Relaxed structures: amorphous SiO2/HfO2 with an oxide layer of 75% Sc and 25% Te

Each slab has the added oxide between SiO2 below and HfO2 above. Learned potentials melted, quenched and relaxed it. DFT then relaxed only its middle, for up to 12 steps.

A slab (Hf24O109Sc6Si24Te2), relaxed in r2SCAN:
165
Lattice="10.5 0 0 0 10.5 0 0 0 29" pbc="T T F"
O 3.533 9.895 5.206
O 1.272 0.677 5.295
O 3.287 2.171 5.262
O 9.991 2.781 5.649
O 3.229 7.18 5.555
Si 2.821 0.724 5.809
O 2.45 4.68 5.772
O 5.011 3.895 5.949
O 9.232 0.253 5.998
Si 0.002 1.269 6.056
O 7.404 2.807 6.105
Si 3.462 3.5 6.168
Si 3.416 8.642 6.236
Si 2.376 6.126 6.467
Si 8.826 3.444 6.577
O 0.836 6.633 6.629
O 8.62 5.064 6.675
Si 6.089 3.212 6.953
O 1.993 8.897 7.032
O 7.237 9.408 7.123
O 4.726 8.61 7.17
Si 8.752 9.887 7.297
O 3.221 0.674 7.415
O 6.768 6.92 7.369
O 9.786 8.64 7.47
O 0.48 1.343 7.615
Si 0.744 7.982 7.559
O 5.498 1.942 7.775
O 3.233 3.182 7.768
Si 7.53 5.58 7.791
Si 6.188 8.374 7.787
O 6.457 4.384 8.004
O 3.021 6.167 7.981
O 9.069 2.975 8.118
Si 3.953 1.817 8.317
O 8.807 0.345 8.617
Si 9.789 1.639 8.676
O 1.106 7.576 9.091
O 8.282 5.774 9.234
Si 2.542 6.87 9.384
O 6.125 8.593 9.374
O 3.776 1.591 9.893
O 3.615 7.977 9.864
O 10.392 1.784 10.131
Si 4.968 8.555 10.501
O 2.373 5.814 10.579
Si 8.317 5.34 10.79
O 6.088 1.788 11.024
O 7.204 4.187 11.076
O 4.753 10.008 11.13
Si 4.634 1.108 11.189
O 9.722 4.729 11.306
Si 10.07 1.618 11.692
O 8.105 6.724 11.656
O 5.501 7.568 11.663
Si 7.087 2.761 11.844
O 8.517 2.025 11.979
O 10.349 0.124 12.219
Si 2.601 5.6 12.154
O 3.764 4.487 12.344
O 0.515 2.696 12.429
O 3.958 1.484 12.615
Si 10.457 4.213 12.668
O 1.251 5.142 12.892
Te 6.895 7.412 12.945
O 3.022 6.955 12.958
O 6.452 2.921 13.328
O 6.26 5.735 13.337
O 8.025 9.939 13.326
Si 9.628 10.006 13.557
Hf 5.004 4.337 13.801
O 9.602 4.18 14.021
O 10.32 8.653 14.053
Si 4.02 1.21 14.231
Si 3.445 7.032 14.525
O 5.339 0.309 14.608
O 4.801 7.905 14.633
Sc 7.396 0.762 14.69
O 2.695 0.543 14.82
O 9.726 0.676 14.755
O 4.335 2.68 14.973
O 3.686 5.482 15.098
O 8.417 6.824 15.278
O 2.306 7.498 15.577
Sc 0.075 7.643 15.703
Sc 0.992 0.59 15.828
Sc 10.375 3.92 15.796
O 6.22 5.013 15.919
Sc 5.31 9.233 15.986
O 7.293 2.248 16.093
O 0.716 5.631 16.087
O 7.208 9.903 16.2
O 1.291 2.588 16.362
Sc 5.6 3.267 16.515
O 0.884 9.268 16.632
Te 7.57 6.142 16.776
Hf 2.501 5.827 17.072
O 6.458 7.671 17.28
O 4.249 10.155 17.487
O 9.341 3.675 17.571
O 3.869 4.028 17.611
O 9.179 7.854 17.649
O 3.815 7.403 17.672
O 9.32 0.481 17.818
O 1.789 0.607 18.022
Hf 8.032 2.115 17.951
Hf 2.378 9.014 17.993
Hf 2.328 2.594 18.135
Hf 7.781 9.352 18.076
O 1.367 7.131 18.225
O 6.385 3.249 18.364
O 1.462 4.452 18.4
O 6.772 0.685 18.611
Hf 4.984 0.207 19.31
O 6.21 5.754 19.253
Hf 5.068 7.356 19.271
Hf 10.256 7.599 19.338
Hf 0.084 0.48 19.396
Hf 10.249 3.976 19.368
Hf 4.976 4.217 19.417
O 6.247 9.001 19.443
O 3.943 2.145 19.598
O 1.012 2.317 19.646
O 1.044 9.224 19.564
O 8.977 2.3 19.833
O 9.416 5.766 19.794
O 3.685 9.159 19.814
O 9.017 9.283 19.835
O 3.704 5.757 19.857
O 4.934 0.48 21.47
O 10.186 0.47 21.484
O 4.935 3.977 21.471
O 10.188 3.972 21.487
O 4.936 7.479 21.467
O 10.187 7.474 21.488
O 2.407 0.474 21.666
O 7.66 0.483 21.677
O 2.41 3.977 21.669
O 7.661 3.98 21.675
O 2.407 7.477 21.664
O 7.663 7.482 21.676
Hf 3.526 9.227 21.949
Hf 3.527 2.227 21.952
Hf 8.778 2.23 21.971
Hf 3.526 5.729 21.951
Hf 8.778 5.73 21.971
Hf 8.777 9.233 21.97
Hf 0.945 0.473 23.064
Hf 6.186 0.482 23.059
Hf 0.947 3.974 23.066
Hf 6.188 3.981 23.058
Hf 0.946 7.475 23.066
Hf 6.188 7.482 23.056
O 4.896 2.233 23.427
O 10.155 2.224 23.44
O 4.895 5.734 23.425
O 10.15 5.722 23.444
O 4.895 9.231 23.423
O 10.15 9.23 23.443
O 2.097 2.223 23.483
O 7.338 2.233 23.494
O 2.093 5.728 23.483
O 7.335 5.732 23.488
O 2.094 9.222 23.484
O 7.335 9.233 23.489

A slab (Hf24O109Sc6Si24Te2), relaxed in r2SCAN:
165
Lattice="10.5 0 0 0 10.5 0 0 0 29" pbc="T T F"
O 6.418 1.572 5.344
O 4.098 6.416 5.345
O 6.151 4.342 5.37
O 1.29 6.825 5.389
O 8.534 3.008 5.517
O 9.166 7.465 5.489
O 7.341 9.453 5.651
O 0.769 2.7 5.916
Si 6.956 3.012 5.913
O 6.619 6.899 5.921
O 4.811 10.078 5.909
O 10.021 4.987 5.979
Si 5.498 5.743 5.977
Si 6.309 0.128 6.103
Si 10.364 6.546 6.119
Si 2.75 7.057 6.084
Si 7.791 7.989 6.204
Si 9.867 3.431 6.324
O 2.774 8.665 6.315
O 2.642 0.963 6.374
Si 3.431 10.082 6.738
Si 2.055 2.389 6.872
O 3.116 3.634 6.893
O 6.863 2.955 7.546
O 5.06 5.32 7.484
O 2.64 6.227 7.478
O 6.517 0.387 7.688
O 10.346 6.828 7.73
Si 3.524 4.917 7.837
O 8.091 8.083 7.811
O 9.66 3.035 7.899
O 3.594 10.123 8.344
O 1.585 2.335 8.43
Si 6.589 1.735 8.574
Si 9.029 7.041 8.651
O 8.13 5.674 8.825
Si 0.165 2.683 9.145
O 3.555 4.753 9.448
O 7.843 1.523 9.622
O 5.272 1.808 9.575
O 1.906 8.184 9.666
Si 3.102 9.336 9.682
O 9.572 7.827 9.921
O 10.485 1.33 10.059
O 0.154 4.03 10.065
O 2.361 0.101 10.346
O 6.138 4.742 10.335
Si 7.39 5.752 10.324
O 4.414 8.64 10.342
O 6.757 9.842 10.484
Si 0.561 7.922 10.572
Si 4.554 4.713 10.73
O 6.734 7.218 10.672
Si 0.927 0.373 10.989
Si 7.554 0.663 10.985
Si 5.897 8.585 11.029
Si 4.968 1.844 11.22
Si 10.268 5.029 11.297
O 8.643 5.337 11.312
O 0.641 6.433 11.253
O 0.363 9.351 11.373
O 4.306 3.298 11.452
O 6.527 1.706 11.826
O 4.222 5.761 11.934
O 4.054 0.89 12.098
O 8.588 0.34 12.152
O 1.093 1.004 12.443
O 0.247 4.277 12.633
O 5.738 8.797 12.623
Te 3.426 5.027 13.648
Sc 10.163 10.331 13.642
Sc 2.716 1.083 13.665
Sc 7.692 1.475 13.809
O 9.557 2.103 13.755
O 10.441 8.356 13.913
Si 10.473 3.396 13.972
Si 5.302 9.543 13.991
O 5.809 0.595 14.21
O 3.701 9.574 14.222
O 4.304 3.366 14.274
O 2.027 6.51 14.492
O 1.387 2.893 14.625
O 4.677 6.004 14.632
O 1.206 0.178 14.87
O 9.685 4.369 14.985
O 8.484 10.485 14.962
O 6.178 8.725 15.149
Te 0.372 7.058 15.164
O 7.116 2.86 15.345
Hf 5.152 2.069 15.586
O 3.288 1.212 15.745
O 7.474 5.982 15.987
Sc 2.636 9.597 15.997
Hf 5.678 6.916 16.097
Hf 8.334 4.144 16.41
Hf 1.241 1.874 16.486
O 1.213 8.131 16.52
Hf 7.534 9.756 16.569
O 4.004 8.123 16.767
O 6.053 0.625 16.885
O 9.795 2.212 17.17
O 9.199 8.707 17.313
O 4.823 2.729 17.416
O 9.966 5.331 17.388
O 1.407 0.125 17.455
O 6.669 8.148 17.612
O 4.963 5.688 17.717
O 1.926 3.214 17.756
Sc 8.589 6.83 17.969
O 7.65 4.95 18.214
Sc 3.63 4.048 18.282
Hf 0.426 9.153 18.436
Hf 3.489 7.369 18.506
O 2.393 5.702 18.584
Hf 5.894 1.518 18.72
O 7.503 2.567 18.736
O 7.672 10.482 18.686
Hf 0.51 5.192 19.001
Hf 9.252 1.806 19.095
O 2.167 8.59 19.062
Hf 6.236 5.439 19.395
O 10.271 7.026 19.415
Hf 6.779 8.888 19.605
O 10.171 0.066 19.66
O 10.183 3.496 19.725
O 5.076 3.683 19.718
O 7.544 7.03 19.706
O 5.262 10.359 19.706
O 5.061 7.247 19.756
O 3.419 1.812 21.37
O 8.669 1.812 21.372
O 3.419 5.314 21.37
O 8.669 5.313 21.372
O 3.42 8.812 21.369
O 8.669 8.811 21.371
O 0.696 1.81 21.572
O 5.948 1.812 21.568
O 0.697 5.309 21.57
O 5.948 5.311 21.567
O 0.698 8.81 21.569
O 5.947 8.812 21.566
Hf 4.837 0.063 21.854
Hf 10.086 0.058 21.857
Hf 4.836 3.562 21.853
Hf 10.085 3.559 21.858
Hf 4.835 7.061 21.852
Hf 10.085 7.059 21.857
Hf 2.172 1.809 22.957
Hf 7.422 1.81 22.957
Hf 2.173 5.308 22.957
Hf 7.422 5.311 22.957
Hf 2.174 8.808 22.956
Hf 7.421 8.811 22.956
O 3.469 0.061 23.326
O 8.718 0.06 23.329
O 3.468 3.561 23.325
O 8.717 3.562 23.331
O 3.469 7.062 23.328
O 8.718 7.061 23.331
O 1.028 0.058 23.382
O 6.276 0.062 23.379
O 1.027 3.559 23.385
O 6.277 3.562 23.381
O 1.029 7.059 23.382
O 6.277 7.062 23.379

A slab (Hf24O109Sc6Si24Te2), relaxed in r2SCAN:
165
Lattice="10.5 0 0 0 10.5 0 0 0 29" pbc="T T F"
O 2.559 4.74 5.207
O 4.433 6.752 5.221
O 5.259 4.156 5.277
O 10.474 4.151 5.544
Si 4.066 5.213 5.655
O 2.59 8.597 5.654
O 5.133 9.379 5.717
O 5.955 1.586 5.762
O 10.284 9.016 5.932
O 7.864 3.404 5.955
Si 6.244 3.152 6.141
Si 4.122 8.143 6.06
Si 1.242 4.993 6.159
O 0.971 6.608 6.19
O 7.634 10.082 6.218
Si 6.064 0.06 6.375
Si 1.165 8.214 6.361
Si 9.262 3.897 6.619
Si 8.955 9.348 6.857
O 3.843 5.244 7.254
O 9.126 5.378 7.261
O 8.441 7.936 7.431
O 5.896 3.523 7.687
O 1.379 4.453 7.71
O 4.256 7.725 7.658
O 9.848 2.943 7.834
O 5.434 0.229 7.875
O 1.408 8.662 7.894
O 6.817 6.023 8.035
Si 8.358 6.497 8.111
O 9.446 10.3 8.071
Si 3.867 6.323 8.448
Si 6.134 4.733 8.748
Si 0.545 3.571 8.808
O 2.616 6.752 9.325
Si 1.599 8.019 9.381
Si 5.787 10.076 9.398
Si 8.762 0.276 9.469
O 4.843 5.427 9.472
O 7.405 9.852 9.561
O 8.108 1.752 9.661
O 8.62 6.586 9.664
O 1.371 2.636 9.78
O 7.168 4.178 9.855
O 10.45 4.715 9.859
O 5.138 8.707 10.064
O 0.4 7.353 10.214
O 1.984 9.354 10.199
O 5.197 0.706 10.395
O 10.036 0.152 10.484
Si 9.904 6.105 10.495
Si 7.744 2.924 10.744
O 3.517 3.463 11.13
Si 1.01 10.299 11.078
Si 2.138 2.69 11.257
O 2.001 1.046 11.473
O 6.332 2.647 11.587
Si 5.048 8.16 11.636
O 8.955 3.06 11.748
Si 5.705 1.178 11.842
Sc 4.913 4.85 11.752
O 4.394 6.719 11.751
O 9.42 6.063 12.023
O 6.515 8.242 12.312
O 6.865 0.282 12.486
O 6.815 5.174 12.452
O 0.745 9.512 12.455
O 4.12 9.196 12.558
O 1.44 3.241 12.671
O 4.479 1.37 12.909
Si 8.22 5.695 13.086
O 8.783 9.175 13.238
Si 7.184 9.359 13.294
Sc 10.006 2.865 13.458
Te 3.276 0.031 13.579
Si 10.174 9.852 13.653
O 4.444 4.09 13.758
O 10.039 0.934 13.862
O 8.911 4.512 14.036
O 7.938 6.723 14.293
Te 6.187 3.504 14.402
Hf 2.419 3.916 14.575
O 1.971 5.738 14.624
O 6.592 9.491 14.766
O 0.426 9.146 14.919
O 3.955 0.074 15.273
O 0.698 3.067 15.335
O 5.96 2.042 15.604
Sc 1.263 7.225 15.622
Sc 8.397 5.574 15.826
O 6.4 4.588 15.924
O 3.315 3.421 16.244
Sc 5.806 10.473 16.236
O 8.594 3.355 16.29
O 9.939 7.014 16.318
O 2.517 8.548 16.42
Sc 1.038 10.084 16.616
Hf 10.236 2.66 17.14
O 9.94 0.727 17.266
O 7.35 0.757 17.435
Hf 6.942 2.723 17.395
O 2 0.973 17.707
O 5.022 9.428 17.844
O 8.541 5.813 17.943
O 1.568 6.561 17.916
O 4.756 6.585 17.853
O 4.97 1.722 18.016
Hf 3.164 2.614 17.993
Hf 3.39 7.954 18.128
O 1.106 3.614 18.343
Hf 9.914 7.392 18.276
O 0.829 9.065 18.381
O 8.711 2.904 18.742
O 8.706 8.879 18.777
O 6.397 4.023 18.869
Hf 8.585 0.307 19.047
O 3.475 4.134 19.255
Hf 4.936 0.182 19.41
Hf 1.694 5.24 19.42
Hf 5.053 5.477 19.415
Hf 1.614 0.017 19.559
Hf 8.223 4.787 19.554
O 3.276 9.299 19.644
O 10.254 6.088 19.894
O 6.793 0.838 19.98
O 10.338 0.936 19.976
O 3.235 1.324 19.959
O 6.832 6.245 20.049
O 3.251 6.551 19.978
O 1.533 5.152 21.623
O 5.035 5.153 21.623
O 8.536 5.152 21.622
O 1.535 10.401 21.625
O 5.034 10.402 21.625
O 8.537 10.402 21.625
O 1.535 2.427 21.817
O 5.035 2.428 21.819
O 8.532 2.428 21.817
O 1.534 7.679 21.815
O 5.035 7.679 21.818
O 8.534 7.678 21.817
Hf 3.284 1.312 22.108
Hf 6.783 1.313 22.108
Hf 10.283 1.312 22.107
Hf 3.284 6.564 22.105
Hf 6.784 6.564 22.106
Hf 10.284 6.563 22.105
Hf 1.535 3.898 23.206
Hf 5.035 3.899 23.206
Hf 8.534 3.899 23.206
Hf 1.535 9.148 23.207
Hf 5.035 9.149 23.208
Hf 8.536 9.148 23.208
O 3.284 2.752 23.632
O 6.784 2.751 23.635
O 10.284 2.751 23.629
O 3.283 5.193 23.58
O 6.786 5.192 23.579
O 10.283 5.193 23.58
O 3.284 8.001 23.631
O 6.785 8 23.633
O 10.285 8.001 23.631
O 3.284 10.442 23.583
O 6.784 10.441 23.582
O 10.285 10.443 23.582

A slab (Hf24O109Sc6Si24Te2), relaxed in r2SCAN:
165
Lattice="10.5 0 0 0 10.5 0 0 0 29" pbc="T T F"
O 8.712 0.802 5.229
O 0.924 1.578 5.344
O 3.571 0.845 5.396
O 3.072 6.178 5.385
O 9.361 3.34 5.471
O 2.744 3.464 5.485
O 6.132 10.405 5.627
O 8.337 8.736 5.67
Si 9.87 1.815 5.808
O 0.664 5.128 5.792
Si 2.43 1.911 5.913
O 8.807 6.131 5.88
O 4.128 8.732 5.855
Si 2.249 4.91 6.033
Si 7.721 10.218 5.972
Si 9.651 4.77 6.215
Si 4.583 10.281 6.154
Si 3.612 7.319 6.441
Si 8.448 7.494 6.711
O 4.711 6.505 7.319
O 9.931 1.533 7.412
O 7.008 7.413 7.405
O 2.51 1.845 7.54
O 2.352 7.602 7.451
O 7.852 10.403 7.585
O 2.392 4.998 7.658
O 4.439 0.126 7.757
O 9.295 4.494 7.787
O 9.434 7.773 7.989
O 7.606 2.42 8.081
O 6.715 4.896 8.169
Si 6.062 6.389 8.179
Si 8.604 1.15 8.266
Si 7.96 3.932 8.54
Si 2.115 6.365 8.489
Si 3.667 1.329 8.558
O 4.771 2.489 8.935
O 0.768 6.422 9.289
O 3.208 6.46 9.726
O 5.758 6.861 9.718
O 8.819 0.759 9.796
Sc 9.939 7.685 9.802
O 3.236 0.63 9.989
O 2.692 3.269 10.188
O 8.133 3.944 10.187
Si 4.275 3.221 10.273
O 8.556 6.49 10.412
O 0.456 1.993 10.517
Si 4.531 6.237 10.56
O 4.853 4.633 10.682
Si 9.96 0.788 10.93
O 0.14 9.796 10.969
Si 1.464 3.029 11.219
Si 8.129 5.22 11.231
Te 4.475 0.116 11.428
O 0.9 4.518 11.431
O 4.811 2.21 11.559
O 4.328 6.799 12.079
O 6.838 5.332 12.185
O 0.4 7.087 12.235
O 8.454 8.64 12.229
O 9.328 1.126 12.386
Si 0.312 5.511 12.549
O 2.045 2.393 12.575
O 9.213 5.012 12.587
O 6.483 0.078 12.668
Sc 10.331 8.94 12.741
O 3.224 10.435 12.705
Si 7.281 9.194 13.154
Te 4.876 3.483 13.385
Si 4.961 7.027 13.546
O 6.143 8.092 13.46
Sc 7.878 1.304 13.642
O 6.646 3.006 13.613
O 1.04 5.167 13.943
Sc 7.627 5.178 14.079
Hf 1.921 1.197 14.185
O 0.521 10.246 14.227
O 5.431 5.618 14.346
O 8.062 9.857 14.448
O 4.225 2.279 14.642
O 3.915 7.554 14.696
O 8.18 6.759 15.096
O 1.366 2.804 15.197
Si 1.446 4.416 15.33
O 3.131 0.181 15.474
O 8.726 1.562 15.607
O 7.851 4.082 15.72
O 2.969 4.89 15.714
Sc 9.548 10.086 15.912
Hf 4.253 6.314 16.192
Si 7.85 2.667 16.434
O 0.361 4.914 16.419
O 0.375 8.46 16.388
Si 7.702 7.133 16.567
Hf 4.432 1.418 16.657
O 6.372 2.033 16.704
Hf 2.143 9.396 16.731
O 0.841 0.505 16.877
O 6.155 6.74 16.888
O 8.264 8.609 16.956
O 3.132 7.339 17.455
O 3.529 2.686 17.672
O 3.79 10.289 17.803
O 8.68 2.956 17.898
O 8.584 6.395 17.871
Hf 10.114 4.832 18.212
O 9.312 10.26 18.248
Hf 10.082 8.193 18.258
Hf 0 1.468 18.505
O 1.473 8.993 18.739
O 0.803 3.381 18.752
O 0.662 6.451 18.873
O 6.672 1.177 19.422
Hf 2.619 6.791 19.424
Sc 2.749 2.985 19.498
O 6.462 4.693 19.504
O 6.667 8.284 19.504
O 1.502 1.102 19.622
Hf 7.709 9.975 19.607
Hf 7.505 2.945 19.689
Hf 7.414 6.407 19.685
Hf 2.988 10.227 19.655
O 3.361 5.015 19.782
O 8.996 4.873 20.026
O 3.96 1.407 20.147
O 9.147 1.524 20.111
O 3.718 8.338 20.118
O 9.166 8.334 20.069
O 2.626 3.112 21.708
O 7.881 3.13 21.707
O 2.632 6.601 21.714
O 7.884 6.63 21.706
O 2.626 10.125 21.717
O 7.878 10.119 21.715
O 5.155 3.121 21.895
O 10.403 3.123 21.909
O 5.157 6.618 21.897
O 10.411 6.624 21.906
O 5.15 10.122 21.911
O 10.404 10.121 21.922
Hf 4.034 1.373 22.198
Hf 9.292 1.373 22.2
Hf 4.035 4.868 22.192
Hf 9.291 4.876 22.193
Hf 4.043 8.367 22.195
Hf 9.291 8.371 22.205
Hf 1.375 3.119 23.297
Hf 6.62 3.125 23.288
Hf 1.375 6.615 23.299
Hf 6.625 6.621 23.288
Hf 1.376 10.119 23.305
Hf 6.622 10.123 23.296
O 0.224 1.374 23.73
O 2.665 1.372 23.674
O 5.472 1.378 23.721
O 7.911 1.379 23.662
O 0.222 4.874 23.726
O 2.665 4.859 23.668
O 5.47 4.872 23.717
O 7.912 4.88 23.659
O 0.226 8.366 23.735
O 2.667 8.363 23.662
O 5.476 8.369 23.72
O 7.914 8.372 23.671

A slab (Hf24O109Sc6Si24Te2), relaxed in r2SCAN:
165
Lattice="10.5 0 0 0 10.5 0 0 0 29" pbc="T T F"
O 4.519 5.859 5.258
O 6.736 7.377 5.397
O 4.384 8.617 5.36
O 4.951 3.143 5.593
O 8.844 5.83 5.735
O 5.227 0.574 5.795
Si 5.155 7.275 5.781
O 8.979 3.137 5.934
O 2.621 10.382 6.047
O 0.638 4.596 6.191
Si 4.517 4.554 6.249
Si 8.043 7.101 6.332
Si 4.161 9.939 6.266
O 8.569 0.456 6.44
O 9.036 8.365 6.394
O 1.422 2.11 6.502
Si 9.541 4.578 6.451
Si 5.426 1.963 6.609
O 3.075 4.313 6.942
Si 8.461 1.982 6.956
Si 1.598 0.597 7.082
Si 1.624 3.633 7.056
O 6.899 2.22 7.175
Si 9.264 9.726 7.23
O 0.322 10.137 7.275
O 5.689 4.797 7.356
O 5.017 7.252 7.407
O 7.51 6.721 7.829
O 4.37 9.854 7.906
O 4.508 1.939 7.963
O 9.303 4.631 8.084
Si 6.006 6.187 8.128
O 9.339 2.092 8.337
O 2.257 0.732 8.561
O 1.1 3.578 8.609
Si 3.866 0.668 8.747
O 8.564 9.489 8.698
Si 10.008 3.449 8.969
O 5.489 6.156 9.645
O 4.378 0.541 10.263
Si 8.744 9.631 10.338
O 9.902 3.618 10.52
O 10.269 10.156 10.56
O 4.591 8.418 10.707
O 7.441 10.467 10.855
Te 6.982 1.939 11.045
O 6.856 3.993 10.98
Si 4.868 6.846 10.985
O 8.697 8.306 11.29
Si 3.98 9.809 11.291
O 2.353 9.888 11.269
Si 0.92 0.071 11.622
O 8.719 1.914 11.648
O 3.478 6.276 11.575
O 0.866 1.693 11.664
O 8.61 5.842 11.835
Te 1.605 5.631 11.921
Si 10.125 2.752 11.964
Si 7.138 5.219 11.997
O 6.045 6.436 12.05
O 0.379 7.092 12.254
Si 9.234 7.233 12.372
O 0.34 4.155 12.595
O 4.665 10.052 12.703
O 6.518 1.887 13
O 0.576 9.972 13.096
O 7.152 4.526 13.464
O 9.812 2.406 13.699
O 2.064 5.479 13.785
O 8.765 7.516 13.912
Si 6.433 3.218 14.018
Sc 5.953 10.214 14.121
O 2.428 2.241 14.221
O 4.85 3.587 14.179
Sc 0.885 3.66 14.43
Si 1.018 9.594 14.598
Si 3.907 2.44 14.854
O 0.845 8.028 14.873
O 4.953 1.197 15.094
O 6.606 8.402 15.085
O 2.473 10.063 15.186
O 7.446 0.385 15.276
Hf 9.114 1.48 15.36
Si 8.085 7.642 15.424
O 0.02 0.036 15.531
O 7.184 2.997 15.46
O 3.57 7.458 15.551
Hf 1.768 6.531 15.698
O 0.37 5.061 15.824
O 7.379 6.187 15.947
O 0.216 2.573 16.113
Sc 5.387 7.03 16.076
Sc 1.787 1.307 16.273
O 3.407 2.834 16.335
O 9.014 8.24 16.594
Sc 3.261 9.09 16.92
Hf 6.363 1.173 16.966
Hf 6.992 4.502 17.129
O 8.448 1.605 17.304
O 5.129 5.401 17.298
O 4.837 10.418 17.347
O 2.203 5.136 17.549
O 1.682 7.686 17.476
O 5.701 2.929 17.686
Hf 0.45 4.014 17.657
O 8.893 4.267 17.713
O 1.817 10.32 17.665
O 5.029 8.005 17.788
Sc 0.026 8.953 18.024
O 1.783 2.482 18.067
Hf 3.733 3.669 18.235
O 6.889 0.342 18.871
O 7.048 5.458 19.009
O 10.35 0.171 19.194
Hf 8.71 1.356 19.314
O 0.193 5.325 19.259
Hf 1.887 6.548 19.28
Hf 5.259 6.504 19.275
Hf 5.336 9.613 19.271
Hf 1.997 0.937 19.438
O 3.684 5.218 19.547
O 10.142 2.869 19.702
Hf 8.769 4.688 19.735
O 0.344 7.938 19.692
O 3.54 10.312 19.694
O 3.454 2.495 19.812
O 7.511 2.966 19.839
O 3.567 7.74 19.809
O 6.576 8.057 19.833
O 1.777 6.567 21.431
O 5.27 6.563 21.435
O 8.768 6.564 21.432
O 1.78 1.311 21.456
O 5.272 1.309 21.457
O 8.767 1.309 21.458
O 1.777 3.838 21.641
O 8.773 3.835 21.646
O 1.779 9.094 21.629
O 5.282 9.092 21.632
O 8.777 9.093 21.63
O 5.272 3.836 21.651
Hf 0.025 2.723 21.938
Hf 3.524 2.72 21.943
Hf 7.022 2.721 21.944
Hf 0.028 7.978 21.909
Hf 3.528 7.975 21.911
Hf 7.027 7.974 21.913
Hf 1.78 0.054 23.033
Hf 5.279 0.053 23.036
Hf 8.777 0.053 23.035
Hf 1.776 5.316 23.02
Hf 5.272 5.316 23.027
Hf 8.774 5.316 23.022
O 0.026 1.349 23.408
O 3.526 1.348 23.417
O 7.022 1.35 23.419
O 0.024 6.608 23.381
O 3.522 6.607 23.388
O 7.022 6.608 23.39
O 0.029 9.405 23.447
O 3.53 9.404 23.447
O 0.026 4.168 23.456
O 3.521 4.165 23.463
O 7.024 4.168 23.462
O 7.031 9.405 23.453
